Relaxed structures: I4/mcm CuAl2(110) on P-4m2 InGaAs2(100) [zincblende (110)]

5 cells of CuAl2(110) on 4 of InGaAs2(100), with [1-10] along [010]; the film is strained by −1.0% and −2.5% in the plane and +1.5% along its normal. The learned potential PET-MAD placed the film on the substrate, for up to three pairs of terminations. DFT then relaxed up to 6 Å on each side of the interface, with the rest of the substrate held and the rest of the film rigid, and the same atoms of each slab alone.

The interface (60 Al, 48 As, 30 Cu, 24 Ga and 24 In atoms), relaxed in r2SCAN+rVV10:
186
Lattice="-8.2574 0 0 -4.1287 -11.8581 0 0 0 50.4" pbc="T T F"
As -8.261 -10.386 6.957
As -4.132 -10.386 6.957
As -8.261 -4.457 6.957
As -4.132 -4.457 6.957
Ga -10.325 -9.287 7.725
Ga -6.197 -9.287 7.725
Ga -6.197 -3.358 7.725
Ga -2.068 -3.358 7.725
In -8.256 -11.829 9.191
In -4.128 -11.829 9.191
In -8.256 -5.9 9.191
In -4.128 -5.9 9.191
As -10.323 -7.513 9.386
As -6.194 -7.513 9.386
As -6.194 -1.583 9.386
As -2.065 -1.583 9.386
As -8.255 -10.293 11.362
As -4.127 -10.293 11.362
Ga -10.32 -8.914 11.428
Ga -6.191 -8.914 11.428
As -8.255 -4.364 11.362
As -4.127 -4.364 11.362
Ga -6.191 -2.985 11.428
Ga -2.063 -2.985 11.428
As -10.322 -7.531 13.463
As -6.193 -7.531 13.463
In -8.257 -5.929 13.463
In -4.129 -5.929 13.463
As -6.193 -1.602 13.463
As -2.064 -1.602 13.463
In -4.129 0 13.463
In 0 0 13.463
As -8.257 -10.256 15.528
As -4.129 -10.256 15.528
Ga -10.322 -8.893 15.528
Ga -6.193 -8.893 15.528
As -8.257 -4.327 15.528
As -4.129 -4.327 15.528
Ga -6.193 -2.965 15.528
Ga -2.064 -2.965 15.528
As -10.322 -7.531 17.592
As -6.193 -7.531 17.592
In -8.257 -5.929 17.592
In -4.129 -5.929 17.592
As -6.193 -1.602 17.592
As -2.064 -1.602 17.592
In -4.129 0 17.592
In 0 0 17.592
As -8.257 -10.256 19.656
As -4.129 -10.256 19.656
Ga -10.322 -8.893 19.656
Ga -6.193 -8.893 19.656
As -8.257 -4.327 19.656
As -4.129 -4.327 19.656
Ga -6.193 -2.965 19.656
Ga -2.064 -2.965 19.656
As -10.322 -7.531 21.721
As -6.193 -7.531 21.721
In -8.257 -5.929 21.721
In -4.129 -5.929 21.721
As -6.193 -1.602 21.721
As -2.064 -1.602 21.721
In -4.129 0 21.721
In 0 0 21.721
As -8.257 -10.256 23.785
As -4.129 -10.256 23.785
Ga -10.322 -8.893 23.785
Ga -6.193 -8.893 23.785
As -8.257 -4.327 23.785
As -4.129 -4.327 23.785
Ga -6.193 -2.965 23.785
Ga -2.064 -2.965 23.785
As -10.321 -7.488 25.803
As -6.194 -7.457 25.759
As -6.193 -1.583 25.805
As -2.066 -1.613 25.826
In -8.255 -11.852 25.878
In -8.259 -5.882 25.898
In -4.126 -5.883 25.897
In -0.003 0.001 25.872
Ga -10.329 -8.886 27.814
Ga -6.195 -8.822 27.754
Ga -2.072 -3.015 27.846
As -8.236 -10.197 27.907
As -4.159 -10.199 27.896
Ga -6.201 -2.917 27.854
As -8.216 -4.324 28.023
As -4.183 -4.322 28.02
As -10.334 -7.324 29.709
As -2.059 -1.581 29.781
As -6.197 -1.387 29.782
As -6.196 -7.776 29.927
In -8.16 -11.707 30.056
In -4.231 -11.69 30.058
In -8.143 -5.917 30.148
In -4.26 -5.898 30.154
Al -6.207 -9.685 31.76
Al -2.082 -2.757 31.944
Al -10.331 -7.656 32.111
Al -6.206 -0.529 32.099
Al -6.208 -5.188 32.305
Cu -8.217 -11.085 32.64
Cu -4.196 -11.087 32.648
Cu -8.301 -4 32.705
Cu -4.111 -4.003 32.681
Cu -8.289 -6.375 32.834
Cu -4.125 -6.377 32.843
Cu -8.302 -1.629 32.836
Cu -4.115 -1.629 32.841
Cu -4.15 -8.751 32.883
Cu -8.261 -8.748 32.887
Al -10.332 -9.982 33.498
Al -2.079 -5.162 33.484
Al -6.206 -7.596 33.628
Al -6.205 -2.811 33.563
Al -2.081 -0.414 33.554
Al -7.539 -9.963 34.926
Al -4.877 -9.962 34.924
Al -7.546 -5.173 34.939
Al -4.873 -5.166 34.936
Al -9.001 -2.813 34.924
Al -3.421 -2.821 34.921
Al -7.544 -0.432 34.898
Al -4.867 -0.418 34.899
Al -3.412 -7.557 34.964
Al -9.001 -7.547 34.96
Al -10.335 -9.938 36.244
Al -6.205 -7.56 36.298
Al -2.08 -5.187 36.252
Al -6.21 -2.828 36.255
Al -2.079 -0.442 36.273
Cu -8.276 -11.117 37.08
Cu -4.139 -11.12 37.08
Cu -4.136 -8.751 37.092
Cu -8.272 -8.748 37.099
Cu -8.275 -6.369 37.088
Cu -4.145 -6.37 37.094
Cu -8.275 -3.998 37.083
Cu -4.138 -3.999 37.079
Cu -8.268 -1.629 37.088
Cu -4.151 -1.627 37.093
Al -6.208 -9.93 37.919
Al -10.337 -7.558 37.919
Al -6.208 -5.187 37.919
Al -2.079 -2.815 37.919
Al -6.208 -0.444 37.919
Al -11.666 -9.933 39.242
Al -9.005 -9.933 39.241
Al -7.537 -7.561 39.242
Al -4.876 -7.561 39.241
Al -9.005 -5.189 39.241
Al -3.409 -5.19 39.242
Al -7.537 -2.818 39.242
Al -4.876 -2.818 39.241
Al -3.409 -0.447 39.242
Al -0.748 -0.446 39.241
Al -6.213 -9.938 40.627
Al -10.342 -7.566 40.627
Al -6.213 -5.195 40.627
Al -2.084 -2.823 40.627
Al -6.213 -0.452 40.627
Cu -8.279 -11.121 41.366
Cu -4.147 -11.12 41.364
Cu -8.276 -8.748 41.364
Cu -4.15 -8.75 41.366
Cu -8.279 -6.378 41.366
Cu -4.147 -6.377 41.364
Cu -8.276 -4.005 41.364
Cu -4.15 -4.006 41.366
Cu -8.279 -1.635 41.366
Cu -4.147 -1.633 41.364
Al -10.341 -9.934 42.309
Al -6.213 -7.563 42.309
Al -2.084 -5.191 42.309
Al -6.213 -2.82 42.309
Al -2.084 -0.448 42.309
Al -7.572 -9.936 43.531
Al -4.853 -9.939 43.535
Al -8.982 -7.568 43.535
Al -3.443 -7.564 43.531
Al -7.572 -5.193 43.531
Al -4.853 -5.196 43.535
Al -8.982 -2.824 43.535
Al -3.443 -2.821 43.531
Al -4.853 -0.453 43.535
Al -7.572 -0.45 43.531

The strained slab of I4/mcm CuAl2(110) alone (60 Al and 30 Cu atoms), relaxed in r2SCAN+rVV10:
90
Lattice="-8.2574 0 0 -4.1287 -11.8581 0 0 0 25.6" pbc="T T F"
Al -6.21 -9.921 7.041
Al -10.339 -7.549 7.041
Al -6.21 -5.177 7.041
Al -2.081 -2.806 7.041
Al -6.21 -0.434 7.041
Cu -8.274 -11.107 7.619
Cu -4.146 -11.107 7.634
Cu -8.274 -8.735 7.635
Cu -4.145 -8.735 7.619
Cu -8.274 -6.363 7.619
Cu -4.146 -6.363 7.635
Cu -8.274 -3.992 7.635
Cu -4.145 -3.992 7.619
Cu -8.274 -1.62 7.619
Cu -4.146 -1.62 7.635
Al -10.338 -9.921 8.396
Al -6.21 -7.549 8.397
Al -2.081 -5.177 8.397
Al -6.21 -2.806 8.396
Al -2.081 -0.434 8.396
Al -7.553 -9.924 9.77
Al -4.866 -9.914 9.769
Al -3.424 -7.552 9.77
Al -8.995 -7.543 9.769
Al -7.553 -5.18 9.77
Al -4.866 -5.171 9.769
Al -8.995 -2.799 9.769
Al -3.425 -2.809 9.77
Al -7.553 -0.437 9.769
Al -4.866 -0.428 9.769
Al -10.339 -9.918 11.122
Al -6.21 -7.546 11.123
Al -2.082 -5.175 11.123
Al -6.21 -2.803 11.122
Al -2.082 -0.431 11.122
Cu -8.274 -11.104 11.926
Cu -4.146 -11.104 11.93
Cu -8.275 -8.732 11.93
Cu -4.146 -8.732 11.927
Cu -8.274 -6.361 11.927
Cu -4.146 -6.361 11.93
Cu -8.275 -3.989 11.93
Cu -4.146 -3.989 11.926
Cu -8.274 -1.617 11.927
Cu -4.146 -1.617 11.93
Al -6.21 -9.917 12.757
Al -10.339 -7.546 12.757
Al -6.21 -5.174 12.757
Al -2.082 -2.802 12.757
Al -6.21 -0.431 12.757
Al -11.668 -9.92 14.081
Al -9.008 -9.92 14.079
Al -7.54 -7.549 14.081
Al -4.879 -7.548 14.079
Al -9.008 -5.177 14.079
Al -3.411 -5.177 14.081
Al -7.54 -2.805 14.081
Al -4.879 -2.805 14.079
Al -3.411 -0.434 14.081
Al -0.75 -0.433 14.079
Al -6.216 -9.925 15.466
Al -10.344 -7.554 15.466
Al -6.216 -5.182 15.466
Al -2.087 -2.811 15.466
Al -6.216 -0.439 15.466
Cu -8.281 -11.108 16.204
Cu -4.149 -11.107 16.203
Cu -8.278 -8.736 16.203
Cu -4.153 -8.737 16.204
Cu -8.281 -6.365 16.204
Cu -4.149 -6.364 16.203
Cu -8.278 -3.992 16.203
Cu -4.153 -3.994 16.204
Cu -8.281 -1.622 16.204
Cu -4.149 -1.621 16.203
Al -10.344 -9.922 17.148
Al -6.215 -7.55 17.148
Al -2.087 -5.178 17.148
Al -6.215 -2.807 17.148
Al -2.087 -0.435 17.148
Al -7.574 -9.923 18.369
Al -4.855 -9.926 18.374
Al -8.984 -7.555 18.374
Al -3.445 -7.552 18.369
Al -7.574 -5.18 18.369
Al -4.855 -5.183 18.374
Al -8.984 -2.812 18.374
Al -3.445 -2.808 18.369
Al -7.574 -0.437 18.369
Al -4.855 -0.44 18.374

The interface (60 Al, 48 As, 30 Cu, 24 Ga and 24 In atoms), relaxed in r2SCAN+rVV10:
186
Lattice="-8.2574 0 0 -4.1287 -11.8581 0 0 0 50.4" pbc="T T F"
As -8.261 -10.386 7.065
As -4.132 -10.386 7.065
As -8.261 -4.457 7.065
As -4.132 -4.457 7.065
Ga -10.325 -9.287 7.834
Ga -6.197 -9.287 7.834
Ga -6.197 -3.358 7.834
Ga -2.068 -3.358 7.834
In -8.256 -11.829 9.3
In -4.128 -11.829 9.3
In -8.256 -5.9 9.3
In -4.128 -5.9 9.3
As -10.323 -7.513 9.494
As -6.194 -7.513 9.494
As -6.194 -1.583 9.494
As -2.065 -1.583 9.494
As -8.255 -10.293 11.47
As -4.127 -10.293 11.47
Ga -10.32 -8.914 11.536
Ga -6.191 -8.914 11.536
As -8.255 -4.364 11.47
As -4.127 -4.364 11.47
Ga -6.191 -2.985 11.536
Ga -2.063 -2.985 11.536
As -10.322 -7.531 13.571
As -6.193 -7.531 13.571
In -8.257 -5.929 13.571
In -4.129 -5.929 13.571
As -6.193 -1.602 13.571
As -2.064 -1.602 13.571
In -4.129 0 13.571
In 0 0 13.571
As -8.257 -10.256 15.636
As -4.129 -10.256 15.636
Ga -10.322 -8.893 15.636
Ga -6.193 -8.893 15.636
As -8.257 -4.327 15.636
As -4.129 -4.327 15.636
Ga -6.193 -2.965 15.636
Ga -2.064 -2.965 15.636
As -10.322 -7.531 17.7
As -6.193 -7.531 17.7
In -8.257 -5.929 17.7
In -4.129 -5.929 17.7
As -6.193 -1.602 17.7
As -2.064 -1.602 17.7
In -4.129 0 17.7
In 0 0 17.7
As -8.257 -10.256 19.765
As -4.129 -10.256 19.765
Ga -10.322 -8.893 19.765
Ga -6.193 -8.893 19.765
As -8.257 -4.327 19.765
As -4.129 -4.327 19.765
Ga -6.193 -2.965 19.765
Ga -2.064 -2.965 19.765
As -10.322 -7.531 21.829
As -6.193 -7.531 21.829
In -8.257 -5.929 21.829
In -4.129 -5.929 21.829
As -6.193 -1.602 21.829
As -2.064 -1.602 21.829
In -4.129 0 21.829
In 0 0 21.829
As -8.257 -10.256 23.893
As -4.129 -10.256 23.893
Ga -10.322 -8.893 23.893
Ga -6.193 -8.893 23.893
As -8.257 -4.327 23.893
As -4.129 -4.327 23.893
Ga -6.193 -2.965 23.893
Ga -2.064 -2.965 23.893
As -10.31 -7.5 25.934
As -6.205 -7.5 25.934
As -6.186 -1.617 25.937
As -2.073 -1.616 25.937
In -8.257 -0.041 25.92
In -8.258 -5.884 25.997
In -4.128 -5.938 25.98
In -4.13 -0.004 25.982
As -4.129 -10.223 27.924
Ga -10.328 -8.895 27.947
Ga -6.191 -8.895 27.947
As -8.26 -10.213 28.02
Ga -6.178 -3.022 27.96
Ga -2.102 -3.009 27.967
As -8.268 -4.355 28.121
As -4.136 -4.394 28.121
As -6.088 -1.496 29.893
As -2.189 -1.461 29.891
In -8.258 -0.036 29.872
As -6.175 -7.752 30.138
In -8.253 -6.099 30.141
As -10.305 -7.776 30.155
In -8.292 -11.501 30.305
In -4.119 -4.707 30.761
Al -9.552 -9.242 32.093
Al -6.924 -9.222 32.085
Al -9.628 -4.528 32.219
Al -6.875 -4.525 32.228
Al -5.449 -2.245 32.177
Al -2.795 -2.23 32.176
Al -11.012 -11.536 32.277
Al -5.474 -11.52 32.279
Al -5.4 -6.853 32.31
Al -2.85 -6.854 32.307
Al -8.248 -11.661 33.276
Al -4.117 -9.182 33.453
Al -8.245 -6.944 33.536
Al -8.244 -2.18 33.453
Al -4.122 -4.52 33.658
Cu -10.268 -10.431 34.332
Cu -6.224 -10.43 34.336
Cu -2.05 -3.321 34.342
Cu -6.184 -0.952 34.27
Cu -2.054 -0.954 34.262
Cu -10.294 -8.084 34.356
Cu -6.198 -8.083 34.354
Cu -6.211 -5.703 34.375
Cu -2.034 -5.708 34.369
Cu -6.18 -3.316 34.356
Al -4.119 -11.611 35.116
Al -8.245 -9.265 35.173
Al -4.123 -6.932 35.17
Al -8.249 -4.508 35.162
Al -4.113 -2.092 35.155
Al -6.907 -11.654 36.482
Al -9.577 -11.645 36.492
Al -11.047 -9.275 36.493
Al -5.444 -9.273 36.491
Al -9.571 -6.893 36.511
Al -6.927 -6.896 36.512
Al -5.447 -4.518 36.511
Al -2.785 -4.521 36.514
Al -6.93 -2.144 36.489
Al -1.31 -2.146 36.485
Al -4.115 -11.647 37.852
Al -8.244 -9.275 37.852
Al -4.115 -6.904 37.852
Al -8.244 -4.532 37.852
Al -4.115 -2.16 37.852
Cu -10.31 -10.46 38.657
Cu -6.18 -10.46 38.657
Cu -10.309 -8.088 38.657
Cu -6.181 -8.088 38.657
Cu -6.18 -5.716 38.657
Cu -2.052 -5.717 38.657
Cu -6.181 -3.345 38.657
Cu -2.051 -3.345 38.657
Cu -6.18 -0.973 38.657
Cu -2.052 -0.974 38.657
Al -8.243 -11.645 39.444
Al -4.115 -9.273 39.444
Al -8.243 -6.902 39.444
Al -4.115 -4.53 39.444
Al -8.243 -2.159 39.444
Al -11.024 -11.651 40.778
Al -5.466 -11.651 40.779
Al -9.595 -9.279 40.779
Al -6.895 -9.279 40.778
Al -5.466 -6.908 40.779
Al -2.766 -6.907 40.778
Al -9.595 -4.536 40.779
Al -6.895 -4.536 40.778
Al -5.466 -2.164 40.779
Al -2.766 -2.164 40.778
Al -8.242 -11.654 42.154
Al -4.113 -9.283 42.154
Al -8.242 -6.911 42.154
Al -4.113 -4.54 42.154
Al -8.242 -2.168 42.154
Cu -10.306 -10.469 42.904
Cu -6.178 -10.469 42.905
Cu -10.307 -8.097 42.905
Cu -6.177 -8.097 42.904
Cu -6.178 -5.725 42.905
Cu -2.049 -5.726 42.904
Cu -6.177 -3.354 42.904
Cu -2.05 -3.354 42.905
Cu -6.178 -0.982 42.905
Cu -2.049 -0.982 42.904
Al -4.113 -11.655 43.388
Al -8.241 -9.283 43.388
Al -4.113 -6.911 43.388
Al -8.241 -4.54 43.388
Al -4.113 -2.168 43.388

The strained slab of I4/mcm CuAl2(110) alone (60 Al and 30 Cu atoms), relaxed in r2SCAN+rVV10:
90
Lattice="-8.2574 0 0 -4.1287 -11.8581 0 0 0 25.6" pbc="T T F"
Al -11.017 -11.652 7.167
Al -5.478 -11.648 7.167
Al -9.607 -9.277 7.167
Al -6.889 -9.28 7.167
Al -5.479 -6.905 7.167
Al -2.76 -6.908 7.167
Al -9.607 -4.534 7.167
Al -6.889 -4.537 7.167
Al -5.479 -2.162 7.167
Al -2.76 -2.165 7.167
Al -8.248 -11.649 8.343
Al -4.12 -9.278 8.343
Al -8.248 -6.906 8.343
Al -4.12 -4.535 8.343
Al -8.248 -2.163 8.343
Cu -10.313 -10.464 9.352
Cu -6.184 -10.464 9.352
Cu -10.312 -8.092 9.352
Cu -6.184 -8.092 9.352
Cu -6.184 -5.721 9.352
Cu -2.055 -5.721 9.352
Cu -6.184 -3.349 9.352
Cu -2.055 -3.349 9.352
Cu -6.184 -0.977 9.352
Cu -2.055 -0.977 9.352
Al -4.119 -11.65 10.086
Al -8.248 -9.278 10.086
Al -4.119 -6.907 10.086
Al -8.248 -4.535 10.086
Al -4.119 -2.163 10.086
Al -9.574 -11.651 11.494
Al -6.921 -11.645 11.495
Al -11.05 -9.273 11.495
Al -5.445 -9.279 11.494
Al -9.574 -6.908 11.494
Al -6.921 -6.902 11.495
Al -5.445 -4.536 11.494
Al -2.792 -4.53 11.495
Al -6.921 -2.158 11.495
Al -1.317 -2.164 11.494
Al -4.118 -11.648 12.839
Al -8.247 -9.276 12.839
Al -4.118 -6.904 12.839
Al -8.247 -4.533 12.839
Al -4.118 -2.161 12.839
Cu -10.312 -10.461 13.645
Cu -6.183 -10.46 13.644
Cu -10.312 -8.088 13.644
Cu -6.184 -8.089 13.645
Cu -6.183 -5.717 13.644
Cu -2.055 -5.717 13.645
Cu -6.184 -3.346 13.645
Cu -2.054 -3.345 13.644
Cu -6.183 -0.974 13.644
Cu -2.055 -0.974 13.645
Al -8.246 -11.646 14.431
Al -4.117 -9.274 14.431
Al -8.246 -6.902 14.431
Al -4.117 -4.531 14.431
Al -8.246 -2.159 14.431
Al -11.027 -11.651 15.765
Al -5.469 -11.652 15.766
Al -9.597 -9.28 15.766
Al -6.898 -9.28 15.765
Al -5.469 -6.908 15.766
Al -2.769 -6.908 15.765
Al -9.597 -4.537 15.766
Al -6.898 -4.537 15.765
Al -5.469 -2.165 15.766
Al -2.769 -2.165 15.765
Al -8.244 -11.655 17.142
Al -4.116 -9.283 17.142
Al -8.244 -6.912 17.142
Al -4.116 -4.54 17.142
Al -8.244 -2.169 17.142
Cu -10.309 -10.47 17.891
Cu -6.181 -10.469 17.893
Cu -10.31 -8.098 17.893
Cu -6.18 -8.098 17.891
Cu -6.181 -5.726 17.893
Cu -2.052 -5.726 17.891
Cu -6.18 -3.355 17.891
Cu -2.052 -3.354 17.893
Cu -6.181 -0.983 17.893
Cu -2.052 -0.983 17.891
Al -4.115 -11.655 18.375
Al -8.244 -9.284 18.375
Al -4.115 -6.912 18.375
Al -8.244 -4.54 18.375
Al -4.115 -2.169 18.375

The interface (60 Al, 48 As, 30 Cu, 24 Ga and 24 In atoms), relaxed in r2SCAN+rVV10:
186
Lattice="-8.2574 0 0 -4.1287 -11.8581 0 0 0 50.4" pbc="T T F"
As -10.328 -7.756 7.173
As -6.199 -7.756 7.173
As -6.199 -1.827 7.173
As -2.07 -1.827 7.173
In -8.263 -6.349 7.812
In -4.135 -6.349 7.812
In -8.263 -0.42 7.812
In -4.135 -0.42 7.812
As -8.257 -10.253 9.42
As -4.128 -10.253 9.42
Ga -10.32 -8.88 9.373
Ga -6.192 -8.88 9.373
As -8.257 -4.324 9.42
As -4.128 -4.324 9.42
Ga -6.192 -2.951 9.373
Ga -2.063 -2.951 9.373
As -10.321 -7.551 11.489
As -6.192 -7.551 11.489
In -8.256 -5.935 11.512
In -4.128 -5.935 11.512
As -6.192 -1.622 11.489
As -2.064 -1.622 11.489
In -8.256 -0.006 11.512
In -4.128 -0.006 11.512
As -8.257 -10.256 13.561
As -4.129 -10.256 13.561
Ga -10.322 -8.893 13.561
Ga -6.193 -8.893 13.561
As -8.257 -4.327 13.561
As -4.129 -4.327 13.561
Ga -6.193 -2.965 13.561
Ga -2.064 -2.965 13.561
As -10.322 -7.531 15.625
As -6.193 -7.531 15.625
In -8.257 -5.929 15.625
In -4.129 -5.929 15.625
As -6.193 -1.602 15.625
As -2.064 -1.602 15.625
In -4.129 0 15.625
In 0 0 15.625
As -8.257 -10.256 17.69
As -4.129 -10.256 17.69
Ga -10.322 -8.893 17.69
Ga -6.193 -8.893 17.69
As -8.257 -4.327 17.69
As -4.129 -4.327 17.69
Ga -6.193 -2.965 17.69
Ga -2.064 -2.965 17.69
As -10.322 -7.531 19.754
As -6.193 -7.531 19.754
In -8.257 -5.929 19.754
In -4.129 -5.929 19.754
As -6.193 -1.602 19.754
As -2.064 -1.602 19.754
In -4.129 0 19.754
In 0 0 19.754
As -8.257 -10.256 21.818
As -4.129 -10.256 21.818
Ga -10.322 -8.893 21.818
Ga -6.193 -8.893 21.818
As -8.257 -4.327 21.818
As -4.129 -4.327 21.818
Ga -6.193 -2.965 21.818
Ga -2.064 -2.965 21.818
As -10.322 -7.531 23.883
As -6.193 -7.531 23.883
In -8.257 -5.929 23.883
In -4.129 -5.929 23.883
As -6.193 -1.602 23.883
As -2.064 -1.602 23.883
In -4.129 0 23.883
In 0 0 23.883
Ga -10.323 -8.915 25.945
Ga -6.193 -8.944 25.907
As -8.252 -4.312 25.939
As -4.13 -4.312 25.939
Ga -6.191 -2.961 25.938
Ga -2.062 -2.961 25.934
As -8.267 -10.29 25.967
As -4.12 -10.292 25.97
As -6.195 -7.523 27.916
In -8.284 -5.991 27.921
In -4.11 -5.987 27.922
As -10.327 -7.554 28.004
As -6.191 -1.665 28.042
As -2.067 -1.637 28.003
In -8.259 -0.067 28.029
In -4.131 -0.06 28.029
Ga -6.199 -8.894 29.921
As -8.334 -10.156 29.982
As -4.072 -10.172 29.991
As -8.389 -4.498 30.095
As -3.957 -4.514 30.109
Ga -6.183 -3.076 30.077
Ga -2.051 -2.823 30.187
Ga -10.348 -8.566 30.308
Al -7.526 -8.366 32.148
Al -4.846 -8.389 32.144
Al -8.985 -6.054 32.076
Al -3.353 -6.077 32.067
Al -11.638 -11.003 32.183
Al -8.998 -10.995 32.178
Al -3.377 -1.388 32.181
Al -0.723 -1.395 32.183
Al -7.477 -3.692 32.319
Al -4.902 -3.694 32.309
Al -10.315 -8.525 33.095
Al -6.187 -6.02 33.347
Al -6.186 -10.934 33.369
Al -6.19 -1.321 33.356
Al -2.048 -3.771 33.523
Cu -8.246 -9.662 34.179
Cu -4.13 -9.66 34.183
Cu -8.286 -7.294 34.243
Cu -4.081 -7.29 34.225
Cu -8.262 -4.938 34.318
Cu -4.102 -4.936 34.312
Cu -8.242 -2.541 34.334
Cu -4.129 -2.545 34.318
Cu -8.239 -0.164 34.341
Cu -4.129 -0.167 34.332
Al -6.186 -8.472 35.043
Al -10.312 -10.801 35.092
Al -10.312 -6.131 35.11
Al -6.185 -3.779 35.109
Al -2.057 -1.354 35.069
Al -7.506 -10.842 36.429
Al -4.879 -10.843 36.43
Al -8.976 -8.506 36.409
Al -3.393 -8.497 36.408
Al -7.512 -6.128 36.429
Al -4.856 -6.124 36.424
Al -8.997 -3.751 36.448
Al -3.377 -3.747 36.449
Al -7.511 -1.361 36.459
Al -4.858 -1.363 36.46
Al -10.315 -10.866 37.784
Al -6.186 -8.494 37.784
Al -10.315 -6.123 37.784
Al -6.186 -3.751 37.784
Al -2.057 -1.379 37.784
Cu -8.252 -9.679 38.59
Cu -4.122 -9.678 38.589
Cu -8.251 -7.307 38.589
Cu -4.123 -7.307 38.59
Cu -8.252 -4.936 38.59
Cu -4.122 -4.935 38.589
Cu -8.251 -2.564 38.589
Cu -4.123 -2.564 38.59
Cu -8.252 -0.193 38.59
Cu -4.122 -0.192 38.589
Al -6.185 -10.864 39.376
Al -10.314 -8.492 39.376
Al -6.185 -6.121 39.376
Al -2.057 -3.749 39.376
Al -6.185 -1.378 39.376
Al -11.665 -10.87 40.712
Al -8.966 -10.87 40.71
Al -7.537 -8.498 40.712
Al -4.837 -8.498 40.71
Al -8.966 -6.127 40.71
Al -3.408 -6.127 40.712
Al -7.537 -3.755 40.712
Al -4.837 -3.755 40.71
Al -3.408 -1.383 40.712
Al -0.709 -1.383 40.71
Al -6.184 -10.873 42.087
Al -10.312 -8.502 42.087
Al -6.184 -6.13 42.087
Al -2.055 -3.759 42.087
Al -6.184 -1.387 42.087
Cu -8.248 -9.688 42.836
Cu -4.12 -9.687 42.838
Cu -8.249 -7.316 42.838
Cu -4.12 -7.316 42.836
Cu -8.248 -4.945 42.836
Cu -4.12 -4.944 42.838
Cu -8.249 -2.573 42.838
Cu -4.12 -2.573 42.836
Cu -8.248 -0.202 42.836
Cu -4.12 -0.201 42.838
Al -10.312 -10.874 43.32
Al -6.184 -8.502 43.32
Al -10.312 -6.13 43.32
Al -6.184 -3.759 43.32
Al -2.055 -1.387 43.32
